Relaxed crystal structures

Na2Ti3Cl8 (R3m), no spin, relaxed in r2SCANh:
{"group": "R3m", "cell": {"a": 6.882, "c": 20.412}, "sites": [["Na", "3a", 0, 0, 0.155], ["Na", "3a", 0, 0, 0.824], ["Ti", "9b", 0.468, 0.532, -0.0023], ["Cl", "3a", 0, 0, 0.4178], ["Cl", "3a", 0, 0, 0.6033], ["Cl", "9b", 0.8328, 0.1672, 0.0646], ["Cl", "9b", 0.1684, 0.8316, 0.9204]]}

BaTiS3 (Cmc21), relaxed in r2SCANh:
{"group": "Cmc2_1", "cell": {"a": 6.778, "b": 11.799, "c": 5.837}, "sites": [["Ba", "4a", 0, 0.337, 0.27], ["Ti", "4a", 0, 0.0202, 0.0418], ["S", "4a", 0, 0.8391, 0.2576], ["S", "8b", 0.2475, 0.0855, 0.2731]]}

BaTiS3 (Cc), relaxed in r2SCANh:
{"group": "Cc", "cell": {"a": 6.837, "b": 11.773, "c": 5.933, "beta": 97.74}, "sites": [["Ba", "4a", 0.005, 0.3292, 0.27], ["Ti", "4a", -0.0022, 0.9782, 0.0569], ["S", "4a", 0.0006, 0.8246, 0.2774], ["S", "4a", 0.2409, 0.0747, 0.3123], ["S", "4a", 0.7534, 0.0748, 0.2339]]}

BaTiS3 (P63cm), relaxed in r2SCANh:
{"group": "P6_3cm", "cell": {"a": 11.75, "c": 5.912}, "sites": [["Ba", "6c", 0.3353, 0, 0.25], ["Ti", "2a", 0, 0, 0.8869], ["Ti", "4b", "1/3", "2/3", 0.0866], ["S", "6c", 0.164, 0, 0.6685], ["S", "12d", 0.4992, 0.6697, 0.8024]]}

BaTiS3 (Pnma), relaxed in r2SCANh:
{"group": "Pnma", "cell": {"a": 5.916, "b": 6.796, "c": 11.727}, "sites": [["Ba", "4c", 0.2335, 0.25, 0.5887], ["Ti", "4c", 0.101, 0.25, 0.2588], ["S", "4c", 0.317, 0.25, 0.0882], ["S", "8d", 0.3194, 0.4955, 0.3355]]}

BaTiS3 (P21/c), relaxed in r2SCANh:
{"group": "P2_1/c", "cell": {"a": 6.834, "b": 11.778, "c": 5.932, "beta": 97.6}, "sites": [["Ba", "4e", 0.2465, 0.5792, 0.2432], ["Ti", "4e", 0.2484, 0.2306, 0.0442], ["S", "4e", 0.2515, 0.0764, 0.2647], ["S", "4e", 0.4914, 0.3262, 0.2988], ["S", "4e", 0.0028, 0.3248, 0.2214]]}
